Relaxed structures from a DFT study of these cases:
- H2 adsorbed on amorphous TiO2 with 4.1 OH per nm², carrying the product of O-H* + Ru(EtCp)2 → O-Ru(EtCp)* + EtCpH
- the reaction Ru(EtCp)* + H2 → RuH(EtCp)* + H* (with that H on an atom that held the fragment) on amorphous TiO2 with 4.1 OH per nm², carrying the product of O-H* + Ru(EtCp)2 → O-Ru(EtCp)* + EtCpH
- the reaction Ru(EtCp)* + H2 → RuH* + EtCpH on amorphous TiO2 with 4.1 OH per nm², carrying the product of O-H* + Ru(EtCp)2 → O-Ru(EtCp)* + EtCpH

They can include metastable forms and reference structures, such as a clean host or a free molecule. Learned potentials proposed many of the starting structures, and made any amorphous part.

A slab (C7H14O75RuTi36), relaxed in r2SCAN+rVV10 with the first 47 atoms held:
133
Lattice="13 0 0 -6.5 11.2583 0 0 0 30" pbc="T T F"
O 7.145 3.862 6
O -3.152 5.491 6.403
O 4.19 3.112 6.476
O 3.922 0.177 6.751
Ti 8.773 4.061 6.781
O -2.293 8.465 6.923
O 9.6 2.466 7.042
Ti 5.65 3.967 7.07
Ti -2.344 6.75 7.476
Ti 3.905 1.723 7.724
O 5.365 5.664 7.66
Ti -2.189 10.043 7.885
O -0.652 6.258 7.987
Ti 9.406 1.253 8.396
O 8.118 4.448 8.43
O 4.618 8.38 8.356
O 4.009 11.092 8.418
O 5.609 2.754 8.466
O 7.615 0.843 8.588
O 2.293 1.978 8.579
O -0.467 9.516 8.633
O -3.709 9.711 8.83
Ti 5.281 6.845 9.042
O 4.681 0.531 9.054
O -3.212 6.684 9.059
O 7.301 7.459 9.077
O 1.489 4.777 9.332
O 6.505 10.214 9.358
Ti 4.756 9.804 9.48
Ti 6.247 1.338 9.596
Ti 8.244 5.801 9.605
Ti 0.102 5.889 9.558
Ti -5.104 9.102 9.731
O 9.808 2.031 9.946
O 3.756 6.204 9.909
Ti 1.299 1.832 10.098
Ti 0.307 9.35 10.187
O 2.165 9.78 10.227
O -0.526 1.768 10.281
O 6.402 5.481 10.282
O 0.693 7.411 10.531
Ti 2.87 4.807 10.566
O -1.097 5.112 10.661
O 4.293 3.589 10.766
O 5.373 8.192 10.752
O -0.17 11.157 10.923
O 1.778 0.325 10.963
O 6.77 2.558 11.084
O 8.902 5.026 11.148
Ti 10.989 1.422 11.201
O -1.416 8.986 11.174
O 1.808 3.079 11.345
O 4.388 10.723 11.285
Ti 5.809 4.258 11.443
O -4.4 8.787 11.437
Ti -2.452 4.947 11.836
Ti 2.66 10.104 11.957
O 1.967 5.517 12.099
O 8.772 0.71 12.159
O 10.692 3.054 12.16
Ti 1.504 7.289 12.307
Ti -2.793 8.567 12.294
O 4.69 5.581 12.376
Ti 5.073 7.503 12.358
O 3.123 8.139 12.376
O 0.929 9.357 12.424
O -2.463 6.751 12.512
Ti -0.772 10.429 12.598
Ti 2.137 0.069 12.726
Ti 7.448 1.799 12.676
O -2.694 10.647 12.691
O 6.796 6.997 12.971
O 11.903 1.182 13.091
Ti 1.879 3.372 13.217
O 6.345 3.891 13.326
O 6.285 0.686 13.508
O 5.431 8.983 13.464
O 2.155 1.629 13.59
O -5.602 10.339 13.631
O -1.249 9.005 13.722
O -2.185 4.765 13.801
Ti -1.45 3.006 13.884
O 0.561 6.938 13.889
Ti 5.362 10.797 13.92
O 0.274 3.657 13.964
O -3.794 8.164 14.046
Ti 7.334 8.376 13.982
H 0.368 6.004 14.067
O 3.456 10.523 14.104
O 8.345 2.532 14.155
O 3.269 4.01 14.22
Ti 4.792 4.931 14.192
Ti -2.932 6.45 14.435
O 4.401 6.666 14.693
O 8.531 5.586 14.99
H 7.04 0.339 15.103
Ti 7.497 4.135 15.055
Ti -0.549 8.423 15.309
O 10.764 2.42 15.374
O -1.71 6.944 15.614
O 1.298 8.932 15.644
O 5.897 4.65 15.696
O 6.772 8.109 15.685
O 5.781 11.124 15.67
O 7.743 0.306 15.783
Ti 9.053 1.844 15.803
Ti 2.779 9.999 15.795
H 6.349 10.476 16.111
Ti 5.104 7.494 16.161
O -1.088 9.699 16.339
O 4.047 8.912 16.495
O 8.205 3.19 16.553
H 10.894 0.388 16.699
O 9.92 0.375 16.818
Ru 0.636 10.025 17.392
H 5.447 5.594 17.555
O 5.114 6.496 17.665
H -2.681 9.861 18.161
H -1.417 7.736 18.674
H 3.168 9.698 18.842
H 1.341 7.71 18.937
C 1.133 8.766 19.034
C 2.105 9.819 18.977
H 8.347 0.774 19.052
C 1.403 11.049 19.107
H -3.584 8.775 19.226
C -0.162 9.342 19.248
C -2.697 9.406 19.151
C 0.006 10.771 19.282
H 5.727 0.246 19.418
C -1.44 8.575 19.376
H -2.789 10.195 19.9
H -1.461 8.131 20.379

A slab (C7H16O75RuTi36), relaxed in r2SCAN+rVV10 with the first 47 atoms held:
135
Lattice="13 0 0 -6.5 11.2583 0 0 0 30" pbc="T T F"
O 7.145 3.862 6
O -3.152 5.491 6.403
O 4.19 3.112 6.476
O 3.922 0.177 6.751
Ti 8.773 4.061 6.781
O -2.293 8.465 6.923
O 9.6 2.466 7.042
Ti 5.65 3.967 7.07
Ti -2.344 6.75 7.476
Ti 3.905 1.723 7.724
O 5.365 5.664 7.66
Ti -2.189 10.043 7.885
O -0.652 6.258 7.987
Ti 9.406 1.253 8.396
O 8.118 4.448 8.43
O 4.618 8.38 8.356
O 4.009 11.092 8.418
O 5.609 2.754 8.466
O 7.615 0.843 8.588
O 2.293 1.978 8.579
O -0.467 9.516 8.633
O -3.709 9.711 8.83
Ti 5.281 6.845 9.042
O 4.681 0.531 9.054
O -3.212 6.684 9.059
O 7.301 7.459 9.077
O 1.489 4.777 9.332
O 6.505 10.214 9.358
Ti 4.756 9.804 9.48
Ti 6.247 1.338 9.596
Ti 8.244 5.801 9.605
Ti 0.102 5.889 9.558
Ti -5.104 9.102 9.731
O 9.808 2.031 9.946
O 3.756 6.204 9.909
Ti 1.299 1.832 10.098
Ti 0.307 9.35 10.187
O 2.165 9.78 10.227
O -0.526 1.768 10.281
O 6.402 5.481 10.282
O 0.693 7.411 10.531
Ti 2.87 4.807 10.566
O -1.097 5.112 10.661
O 4.293 3.589 10.766
O 5.373 8.192 10.752
O -0.17 11.157 10.923
O 1.778 0.325 10.963
O 6.782 2.566 11.081
Ti 10.988 1.418 11.197
O 8.897 5.029 11.152
O -1.391 8.984 11.223
O 1.806 3.082 11.343
O 4.388 10.719 11.281
Ti 5.809 4.256 11.442
O -4.386 8.77 11.434
Ti -2.457 4.947 11.832
Ti 2.661 10.111 11.961
O 10.709 3.054 12.142
O 1.959 5.512 12.1
O 8.779 0.712 12.17
Ti 1.504 7.294 12.302
Ti -2.798 8.576 12.316
O 4.685 5.582 12.367
Ti 5.074 7.5 12.358
O 3.123 8.128 12.364
O 0.935 9.356 12.445
O -2.448 6.757 12.517
Ti -0.766 10.437 12.617
Ti 2.143 0.098 12.728
Ti 7.463 1.827 12.68
O -2.698 10.655 12.684
O 6.803 6.996 12.963
O 11.889 1.178 13.097
Ti 1.863 3.402 13.21
O 6.326 3.892 13.326
O 6.268 0.732 13.485
O 5.447 8.983 13.457
O 2.148 1.659 13.595
O -5.598 10.354 13.613
O -2.239 4.742 13.791
O -1.243 9.095 13.83
Ti -1.46 3.003 13.879
O 0.537 6.919 13.877
Ti 5.376 10.796 13.927
O 0.253 3.686 13.957
H 0.325 5.98 14.008
O -3.783 8.175 14.045
Ti 7.343 8.386 13.959
O 8.384 2.6 14.126
O 3.462 10.465 14.08
O 3.237 4.046 14.23
Ti 4.779 4.944 14.19
Ti -2.965 6.428 14.418
O 4.404 6.692 14.664
H 7.088 0.355 15.032
O 8.489 5.603 15.001
Ti 7.476 4.14 15.055
Ti -0.526 8.322 15.333
O 10.792 2.419 15.389
O 7.878 0.341 15.602
O -1.72 6.851 15.58
O 5.86 4.641 15.695
O 6.794 8.149 15.666
O 1.372 8.834 15.651
Ti 2.719 10.032 15.745
O 5.792 11.135 15.666
Ti 9.067 1.869 15.792
Ti 5.102 7.576 16.108
H 6.337 10.471 16.113
H 2.302 6.112 16.229
H 0.712 5.373 16.377
O 4.066 8.99 16.449
O 8.173 3.192 16.539
O -0.934 9.366 16.631
H 10.837 0.349 16.823
O 9.862 0.366 16.849
H 2.502 3.682 16.752
C 1.611 5.646 16.939
H 5.459 5.662 17.449
C 2.248 4.39 17.54
O 5.097 6.55 17.603
Ru 0.735 8.78 17.718
H 1.3 10.396 17.841
C 1.243 6.625 18.005
H 3.16 4.646 18.081
H -0.972 6.43 18.088
H 1.563 3.903 18.236
H 0.529 10.34 18.32
C -0.072 6.875 18.488
H 3.225 7.467 18.637
C 2.152 7.455 18.749
C -0.005 7.864 19.517
C 1.383 8.206 19.679
H -0.833 8.246 20.092
H 1.777 8.928 20.378

A slab (C7H16O75RuTi36), relaxed in r2SCAN+rVV10 with the first 47 atoms held:
135
Lattice="13 0 0 -6.5 11.2583 0 0 0 30" pbc="T T F"
O 7.145 3.862 6
O -3.152 5.491 6.403
O 4.19 3.112 6.476
O 3.922 0.177 6.751
Ti 8.773 4.061 6.781
O -2.293 8.465 6.923
O 9.6 2.466 7.042
Ti 5.65 3.967 7.07
Ti -2.344 6.75 7.476
Ti 3.905 1.723 7.724
O 5.365 5.664 7.66
Ti -2.189 10.043 7.885
O -0.652 6.258 7.987
Ti 9.406 1.253 8.396
O 8.118 4.448 8.43
O 4.618 8.38 8.356
O 4.009 11.092 8.418
O 5.609 2.754 8.466
O 7.615 0.843 8.588
O 2.293 1.978 8.579
O -0.467 9.516 8.633
O -3.709 9.711 8.83
Ti 5.281 6.845 9.042
O 4.681 0.531 9.054
O -3.212 6.684 9.059
O 7.301 7.459 9.077
O 1.489 4.777 9.332
O 6.505 10.214 9.358
Ti 4.756 9.804 9.48
Ti 6.247 1.338 9.596
Ti 8.244 5.801 9.605
Ti 0.102 5.889 9.558
Ti -5.104 9.102 9.731
O 9.808 2.031 9.946
O 3.756 6.204 9.909
Ti 1.299 1.832 10.098
Ti 0.307 9.35 10.187
O 2.165 9.78 10.227
O -0.526 1.768 10.281
O 6.402 5.481 10.282
O 0.693 7.411 10.531
Ti 2.87 4.807 10.566
O -1.097 5.112 10.661
O 4.293 3.589 10.766
O 5.373 8.192 10.752
O -0.17 11.157 10.923
O 1.778 0.325 10.963
O 6.771 2.559 11.081
O 8.901 5.028 11.149
Ti 10.989 1.423 11.201
O -1.41 8.986 11.189
O 1.807 3.08 11.345
O 4.389 10.722 11.287
Ti 5.81 4.256 11.442
O -4.395 8.782 11.435
Ti -2.453 4.948 11.835
Ti 2.658 10.109 11.959
O 1.969 5.516 12.1
O 8.77 0.712 12.157
O 10.695 3.054 12.156
Ti 1.505 7.291 12.305
Ti -2.796 8.569 12.301
O 4.693 5.578 12.38
Ti 5.071 7.501 12.357
O 3.125 8.137 12.377
O 0.931 9.356 12.427
O -2.458 6.753 12.514
Ti -0.771 10.427 12.602
Ti 2.137 0.072 12.726
Ti 7.445 1.804 12.677
O -2.696 10.647 12.691
O 6.798 6.996 12.97
O 11.904 1.184 13.09
Ti 1.876 3.376 13.217
O 6.348 3.884 13.323
O 6.284 0.691 13.507
O 5.43 8.978 13.465
O 2.15 1.632 13.591
O -5.604 10.337 13.621
O -2.197 4.76 13.797
O -1.245 9.027 13.753
Ti -1.45 3.005 13.882
O 0.555 6.943 13.881
Ti 5.361 10.795 13.913
O 0.272 3.663 13.965
O -3.794 8.164 14.046
Ti 7.332 8.375 13.98
H 0.383 6.008 14.078
O 3.457 10.521 14.099
O 8.35 2.531 14.154
O 3.267 4.009 14.221
Ti 4.793 4.926 14.195
Ti -2.936 6.443 14.431
O 4.406 6.659 14.7
O 8.524 5.585 14.993
H 7.044 0.335 15.104
Ti 7.499 4.128 15.055
Ti -0.545 8.411 15.327
O 10.769 2.421 15.374
O -1.707 6.926 15.601
O 1.306 8.922 15.646
O 5.894 4.63 15.697
O 6.774 8.112 15.686
O 5.783 11.116 15.663
O 7.747 0.299 15.784
Ti 9.057 1.841 15.8
Ti 2.784 9.995 15.794
H 6.342 10.46 16.103
Ti 5.11 7.491 16.166
H 1.769 6.364 16.408
O -1.08 9.642 16.411
O 4.048 8.906 16.502
O 8.209 3.184 16.553
H 10.904 0.39 16.684
H 1.504 5.736 16.71
O 9.931 0.376 16.809
Ru 0.67 10.01 17.408
H 5.458 5.58 17.539
O 5.134 6.484 17.662
H -0.809 6.88 18.07
H -2.081 8.941 18.802
H 3.237 9.864 18.832
H 8.272 0.855 19.025
H 1.554 7.767 18.968
C 2.171 9.918 18.979
C -1.146 7.02 19.098
C 1.273 8.805 19.064
C 1.394 11.104 19.101
H -2.099 6.5 19.198
C -0.055 9.299 19.279
C 0.022 10.739 19.291
H 5.693 0.159 19.423
C -1.306 8.496 19.432
H -0.428 6.535 19.763
H -1.649 8.606 20.468

A slab (C7H14O75RuTi36), relaxed in r2SCAN+rVV10 with the first 47 atoms held:
133
Lattice="13 0 0 -6.5 11.2583 0 0 0 30" pbc="T T F"
O 7.145 3.862 6
O -3.152 5.491 6.403
O 4.19 3.112 6.476
O 3.922 0.177 6.751
Ti 8.773 4.061 6.781
O -2.293 8.465 6.923
O 9.6 2.466 7.042
Ti 5.65 3.967 7.07
Ti -2.344 6.75 7.476
Ti 3.905 1.723 7.724
O 5.365 5.664 7.66
Ti -2.189 10.043 7.885
O -0.652 6.258 7.987
Ti 9.406 1.253 8.396
O 8.118 4.448 8.43
O 4.618 8.38 8.356
O 4.009 11.092 8.418
O 5.609 2.754 8.466
O 7.615 0.843 8.588
O 2.293 1.978 8.579
O -0.467 9.516 8.633
O -3.709 9.711 8.83
Ti 5.281 6.845 9.042
O 4.681 0.531 9.054
O -3.212 6.684 9.059
O 7.301 7.459 9.077
O 1.489 4.777 9.332
O 6.505 10.214 9.358
Ti 4.756 9.804 9.48
Ti 6.247 1.338 9.596
Ti 8.244 5.801 9.605
Ti 0.102 5.889 9.558
Ti -5.104 9.102 9.731
O 9.808 2.031 9.946
O 3.756 6.204 9.909
Ti 1.299 1.832 10.098
Ti 0.307 9.35 10.187
O 2.165 9.78 10.227
O -0.526 1.768 10.281
O 6.402 5.481 10.282
O 0.693 7.411 10.531
Ti 2.87 4.807 10.566
O -1.097 5.112 10.661
O 4.293 3.589 10.766
O 5.373 8.192 10.752
O -0.17 11.157 10.923
O 1.778 0.325 10.963
O 6.77 2.558 11.083
O 8.902 5.026 11.148
Ti 10.989 1.422 11.201
O -1.415 8.988 11.176
O 1.808 3.079 11.345
O 4.388 10.723 11.286
Ti 5.81 4.256 11.442
O -4.399 8.786 11.436
Ti -2.453 4.947 11.836
Ti 2.658 10.108 11.959
O 1.968 5.516 12.099
O 8.77 0.712 12.158
O 10.692 3.053 12.16
Ti 1.504 7.29 12.307
Ti -2.794 8.566 12.296
O 4.692 5.58 12.377
Ti 5.071 7.502 12.357
O 3.124 8.138 12.376
O 0.929 9.356 12.425
O -2.462 6.751 12.512
Ti -0.774 10.43 12.596
Ti 2.136 0.07 12.726
Ti 7.445 1.803 12.679
O -2.695 10.649 12.691
O 6.796 6.996 12.971
O 11.904 1.183 13.091
Ti 1.877 3.374 13.216
O 6.347 3.885 13.324
O 6.284 0.688 13.508
O 5.43 8.98 13.465
O 2.151 1.63 13.59
O -5.604 10.338 13.627
O -1.25 9.006 13.723
O -2.189 4.764 13.8
Ti -1.45 3.005 13.884
O 0.56 6.935 13.887
Ti 5.363 10.796 13.916
O 0.272 3.66 13.963
O -3.795 8.163 14.045
Ti 7.332 8.374 13.981
H 0.366 6.001 14.062
O 3.456 10.522 14.099
O 8.347 2.531 14.158
O 3.269 4.008 14.219
Ti 4.793 4.928 14.192
Ti -2.933 6.448 14.435
O 4.4 6.662 14.695
O 8.53 5.587 14.993
H 7.042 0.337 15.108
Ti 7.499 4.133 15.056
Ti -0.546 8.419 15.305
O 10.766 2.419 15.375
O -1.71 6.942 15.612
O 1.301 8.93 15.634
O 5.897 4.644 15.695
O 6.771 8.108 15.686
O 5.78 11.119 15.667
O 7.747 0.304 15.786
Ti 9.055 1.844 15.806
Ti 2.78 9.999 15.791
H 6.344 10.467 16.107
Ti 5.104 7.492 16.161
O -1.081 9.691 16.343
O 4.046 8.911 16.495
O 8.207 3.191 16.555
H 10.896 0.388 16.699
O 9.922 0.375 16.818
Ru 0.645 10.002 17.394
H 5.447 5.591 17.553
O 5.114 6.493 17.664
H -2.653 9.686 18.178
H -1.298 7.603 18.648
H 3.199 9.761 18.83
H 1.461 7.696 18.888
C 1.208 8.74 19.009
C 2.132 9.833 18.972
H 8.28 0.774 19.083
C 1.38 11.03 19.124
H -3.504 8.534 19.215
C -2.648 9.207 19.157
C -0.112 9.255 19.236
C -0.003 10.69 19.299
H 5.688 0.129 19.45
C -1.354 8.43 19.362
H -2.775 9.973 19.924
H -1.348 7.971 20.358

A slab (C7H14O75RuTi36), relaxed in r2SCAN+rVV10 with the first 47 atoms held:
133
Lattice="13 0 0 -6.5 11.2583 0 0 0 30" pbc="T T F"
O 7.145 3.862 6
O -3.152 5.491 6.403
O 4.19 3.112 6.476
O 3.922 0.177 6.751
Ti 8.773 4.061 6.781
O -2.293 8.465 6.923
O 9.6 2.466 7.042
Ti 5.65 3.967 7.07
Ti -2.344 6.75 7.476
Ti 3.905 1.723 7.724
O 5.365 5.664 7.66
Ti -2.189 10.043 7.885
O -0.652 6.258 7.987
Ti 9.406 1.253 8.396
O 8.118 4.448 8.43
O 4.618 8.38 8.356
O 4.009 11.092 8.418
O 5.609 2.754 8.466
O 7.615 0.843 8.588
O 2.293 1.978 8.579
O -0.467 9.516 8.633
O -3.709 9.711 8.83
Ti 5.281 6.845 9.042
O 4.681 0.531 9.054
O -3.212 6.684 9.059
O 7.301 7.459 9.077
O 1.489 4.777 9.332
O 6.505 10.214 9.358
Ti 4.756 9.804 9.48
Ti 6.247 1.338 9.596
Ti 8.244 5.801 9.605
Ti 0.102 5.889 9.558
Ti -5.104 9.102 9.731
O 9.808 2.031 9.946
O 3.756 6.204 9.909
Ti 1.299 1.832 10.098
Ti 0.307 9.35 10.187
O 2.165 9.78 10.227
O -0.526 1.768 10.281
O 6.402 5.481 10.282
O 0.693 7.411 10.531
Ti 2.87 4.807 10.566
O -1.097 5.112 10.661
O 4.293 3.589 10.766
O 5.373 8.192 10.752
O -0.17 11.157 10.923
O 1.778 0.325 10.963
O 6.77 2.558 11.083
O 8.902 5.027 11.148
Ti 10.989 1.423 11.201
O -1.415 8.987 11.176
O 1.808 3.079 11.345
O 4.389 10.723 11.286
Ti 5.81 4.255 11.441
O -4.398 8.786 11.437
Ti -2.452 4.948 11.836
Ti 2.658 10.108 11.959
O 1.968 5.515 12.1
O 8.769 0.713 12.158
O 10.692 3.054 12.16
Ti 1.502 7.29 12.308
Ti -2.792 8.567 12.296
O 4.692 5.578 12.376
Ti 5.069 7.501 12.357
O 3.123 8.137 12.376
O 0.929 9.357 12.425
O -2.462 6.752 12.512
Ti -0.773 10.43 12.598
Ti 2.136 0.07 12.725
Ti 7.445 1.803 12.679
O -2.694 10.651 12.688
O 6.795 6.995 12.969
O 11.905 1.184 13.09
Ti 1.878 3.375 13.216
O 6.345 3.883 13.326
O 6.285 0.688 13.51
O 5.43 8.978 13.466
O 2.151 1.631 13.589
O -5.605 10.337 13.624
O -1.252 9.011 13.728
O -2.186 4.765 13.799
Ti -1.45 3.007 13.883
O 0.555 6.936 13.884
Ti 5.365 10.795 13.913
O 0.273 3.659 13.964
O -3.795 8.163 14.044
Ti 7.333 8.373 13.978
H 0.357 6.002 14.06
O 3.456 10.522 14.094
O 8.347 2.531 14.158
O 3.269 4.007 14.221
Ti 4.792 4.928 14.19
Ti -2.931 6.449 14.435
O 4.396 6.664 14.688
O 8.532 5.583 14.99
H 7.041 0.333 15.114
Ti 7.498 4.134 15.057
Ti -0.553 8.428 15.316
O 10.766 2.424 15.376
O -1.71 6.942 15.611
O 1.3 8.926 15.627
O 5.897 4.655 15.695
O 6.773 8.103 15.683
O 5.781 11.12 15.663
O 7.749 0.299 15.789
Ti 9.057 1.845 15.805
Ti 2.776 9.997 15.783
H 6.351 10.474 16.104
Ti 5.103 7.492 16.152
O -1.083 9.697 16.357
O 4.045 8.909 16.489
O 8.205 3.189 16.555
H 10.899 0.387 16.685
O 9.926 0.374 16.809
Ru 0.65 10.012 17.396
H 5.426 5.594 17.552
O 5.083 6.493 17.66
H 2.46 7.236 18.016
H 0.839 6.715 18.468
C 1.702 7.3 18.8
H 3.227 9.841 18.804
C 1.289 8.724 18.97
C 2.16 9.868 18.958
H 8.23 0.792 19.118
C 1.366 11.033 19.142
H -0.926 8.59 19.247
C -0.04 9.207 19.213
C -0.002 10.641 19.314
H 5.662 0.041 19.489
H 2.564 5.678 19.945
C 2.27 6.717 20.095
H 3.154 7.271 20.411
H 1.534 6.756 20.9

A slab (C7H16O75RuTi36), relaxed in r2SCAN+rVV10 with the first 47 atoms held:
135
Lattice="13 0 0 -6.5 11.2583 0 0 0 30" pbc="T T F"
O 7.145 3.862 6
O -3.152 5.491 6.403
O 4.19 3.112 6.476
O 3.922 0.177 6.751
Ti 8.773 4.061 6.781
O -2.293 8.465 6.923
O 9.6 2.466 7.042
Ti 5.65 3.967 7.07
Ti -2.344 6.75 7.476
Ti 3.905 1.723 7.724
O 5.365 5.664 7.66
Ti -2.189 10.043 7.885
O -0.652 6.258 7.987
Ti 9.406 1.253 8.396
O 8.118 4.448 8.43
O 4.618 8.38 8.356
O 4.009 11.092 8.418
O 5.609 2.754 8.466
O 7.615 0.843 8.588
O 2.293 1.978 8.579
O -0.467 9.516 8.633
O -3.709 9.711 8.83
Ti 5.281 6.845 9.042
O 4.681 0.531 9.054
O -3.212 6.684 9.059
O 7.301 7.459 9.077
O 1.489 4.777 9.332
O 6.505 10.214 9.358
Ti 4.756 9.804 9.48
Ti 6.247 1.338 9.596
Ti 8.244 5.801 9.605
Ti 0.102 5.889 9.558
Ti -5.104 9.102 9.731
O 9.808 2.031 9.946
O 3.756 6.204 9.909
Ti 1.299 1.832 10.098
Ti 0.307 9.35 10.187
O 2.165 9.78 10.227
O -0.526 1.768 10.281
O 6.402 5.481 10.282
O 0.693 7.411 10.531
Ti 2.87 4.807 10.566
O -1.097 5.112 10.661
O 4.293 3.589 10.766
O 5.373 8.192 10.752
O -0.17 11.157 10.923
O 1.778 0.325 10.963
O 6.769 2.558 11.085
O 8.902 5.026 11.148
Ti 10.989 1.424 11.202
O -1.414 8.987 11.178
O 1.807 3.08 11.344
O 4.389 10.723 11.286
Ti 5.809 4.256 11.443
O -4.398 8.787 11.436
Ti -2.453 4.947 11.836
Ti 2.659 10.109 11.958
O 1.969 5.516 12.1
O 8.77 0.712 12.159
O 10.692 3.054 12.159
Ti 1.506 7.291 12.302
Ti -2.793 8.567 12.297
O 4.692 5.58 12.379
Ti 5.071 7.503 12.358
O 3.126 8.139 12.375
O 0.93 9.355 12.424
O -2.463 6.752 12.512
Ti -0.772 10.429 12.6
Ti 2.137 0.068 12.726
Ti 7.445 1.803 12.681
O -2.693 10.648 12.692
O 6.796 6.995 12.971
O 11.905 1.185 13.091
Ti 1.877 3.374 13.217
O 6.345 3.885 13.326
O 6.285 0.687 13.51
O 5.431 8.979 13.466
O 2.15 1.629 13.588
O -5.604 10.336 13.625
O -1.248 9.009 13.732
O -2.192 4.763 13.799
Ti -1.45 3.007 13.884
O 0.55 6.936 13.873
Ti 5.367 10.797 13.915
O 0.273 3.662 13.966
O -3.795 8.164 14.045
Ti 7.332 8.373 13.984
H 0.379 6 14.067
O 3.461 10.525 14.098
O 8.346 2.531 14.161
O 3.266 4.008 14.221
Ti 4.79 4.93 14.194
Ti -2.936 6.447 14.434
O 4.395 6.662 14.7
O 8.526 5.587 14.992
H 7.044 0.327 15.131
Ti 7.496 4.133 15.058
Ti -0.536 8.404 15.303
O 10.767 2.424 15.376
O -1.713 6.937 15.611
O 1.314 8.927 15.616
O 5.894 4.645 15.697
O 6.77 8.106 15.688
O 5.784 11.119 15.666
O 7.757 0.3 15.799
Ti 9.055 1.847 15.809
Ti 2.787 10.004 15.79
H 6.343 10.464 16.109
Ti 5.101 7.492 16.165
O -1.061 9.67 16.355
H 1.486 6.325 16.494
O 4.046 8.912 16.503
O 8.205 3.193 16.557
H 10.904 0.399 16.696
H 0.982 5.83 16.732
O 9.931 0.382 16.817
Ru 0.665 9.951 17.404
H 5.432 5.586 17.551
O 5.1 6.488 17.665
H -2.566 9.143 18.144
H -0.938 7.261 18.616
H 1.775 7.721 18.807
H 3.241 9.983 18.84
C 1.393 8.719 18.972
C 2.175 9.916 18.98
C -2.493 8.669 19.123
H 8.05 0.792 19.161
H -3.252 7.889 19.186
C 0.016 9.055 19.209
C 1.278 11.005 19.173
C -1.106 8.073 19.33
C -0.048 10.493 19.332
H -0.937 11.083 19.491
H -2.721 9.414 19.889
H -1.044 7.616 20.325

A slab (C7H14O75RuTi36), relaxed in r2SCAN+rVV10 with the first 47 atoms held:
133
Lattice="13 0 0 -6.5 11.2583 0 0 0 30" pbc="T T F"
O 7.145 3.862 6
O -3.152 5.491 6.403
O 4.19 3.112 6.476
O 3.922 0.177 6.751
Ti 8.773 4.061 6.781
O -2.293 8.465 6.923
O 9.6 2.466 7.042
Ti 5.65 3.967 7.07
Ti -2.344 6.75 7.476
Ti 3.905 1.723 7.724
O 5.365 5.664 7.66
Ti -2.189 10.043 7.885
O -0.652 6.258 7.987
Ti 9.406 1.253 8.396
O 8.118 4.448 8.43
O 4.618 8.38 8.356
O 4.009 11.092 8.418
O 5.609 2.754 8.466
O 7.615 0.843 8.588
O 2.293 1.978 8.579
O -0.467 9.516 8.633
O -3.709 9.711 8.83
Ti 5.281 6.845 9.042
O 4.681 0.531 9.054
O -3.212 6.684 9.059
O 7.301 7.459 9.077
O 1.489 4.777 9.332
O 6.505 10.214 9.358
Ti 4.756 9.804 9.48
Ti 6.247 1.338 9.596
Ti 8.244 5.801 9.605
Ti 0.102 5.889 9.558
Ti -5.104 9.102 9.731
O 9.808 2.031 9.946
O 3.756 6.204 9.909
Ti 1.299 1.832 10.098
Ti 0.307 9.35 10.187
O 2.165 9.78 10.227
O -0.526 1.768 10.281
O 6.402 5.481 10.282
O 0.693 7.411 10.531
Ti 2.87 4.807 10.566
O -1.097 5.112 10.661
O 4.293 3.589 10.766
O 5.373 8.192 10.752
O -0.17 11.157 10.923
O 1.778 0.325 10.963
O 6.771 2.558 11.082
O 8.902 5.026 11.148
Ti 10.989 1.422 11.201
O -1.416 8.989 11.174
O 1.808 3.079 11.345
O 4.388 10.723 11.286
Ti 5.81 4.256 11.442
O -4.399 8.786 11.437
Ti -2.452 4.947 11.836
Ti 2.657 10.108 11.958
O 1.968 5.516 12.1
O 8.77 0.712 12.158
O 10.693 3.054 12.16
Ti 1.504 7.29 12.308
Ti -2.793 8.566 12.295
O 4.693 5.579 12.378
Ti 5.071 7.502 12.357
O 3.124 8.137 12.376
O 0.929 9.357 12.425
O -2.462 6.751 12.513
Ti -0.775 10.429 12.596
Ti 2.135 0.069 12.726
Ti 7.445 1.804 12.677
O -2.695 10.648 12.692
O 6.796 6.998 12.97
O 11.901 1.182 13.091
Ti 1.878 3.373 13.216
O 6.349 3.885 13.323
O 6.283 0.689 13.507
O 5.429 8.981 13.465
O 2.152 1.63 13.59
O -5.605 10.338 13.628
O -1.248 9.003 13.72
O -2.188 4.764 13.802
Ti -1.45 3.005 13.884
O 0.564 6.941 13.891
Ti 5.358 10.795 13.919
O 0.273 3.658 13.964
O -3.794 8.164 14.045
Ti 7.333 8.376 13.98
H 0.373 6.007 14.072
O 3.453 10.522 14.105
O 8.349 2.531 14.156
O 3.269 4.007 14.219
Ti 4.794 4.927 14.193
Ti -2.933 6.449 14.435
O 4.403 6.66 14.697
O 8.529 5.587 14.992
H 7.04 0.345 15.095
Ti 7.501 4.132 15.055
Ti -0.554 8.428 15.312
O 10.767 2.417 15.375
O -1.712 6.947 15.614
O 5.898 4.64 15.696
O 6.772 8.112 15.685
O 1.292 8.933 15.655
O 5.779 11.119 15.669
O 7.74 0.308 15.779
Ti 9.056 1.843 15.803
Ti 2.776 9.997 15.798
H 6.347 10.47 16.107
Ti 5.106 7.493 16.162
O -1.099 9.709 16.33
O 4.044 8.909 16.496
O 8.21 3.189 16.553
H 10.894 0.381 16.696
O 9.92 0.371 16.818
Ru 0.625 10.048 17.387
H 5.457 5.591 17.551
O 5.125 6.494 17.664
H -2.696 10.15 18.126
H -1.603 7.95 18.693
H 3.111 9.56 18.855
H 8.47 0.733 19.02
H 1.138 7.715 18.993
C 2.059 9.764 18.984
C 1.012 8.786 19.06
C -2.756 9.721 19.126
C 1.453 11.046 19.086
H -3.69 9.162 19.205
C -0.235 9.464 19.255
C 0.036 10.875 19.258
H 5.813 0.408 19.376
C -1.57 8.8 19.38
H -2.793 10.531 19.856
H -1.634 8.378 20.391
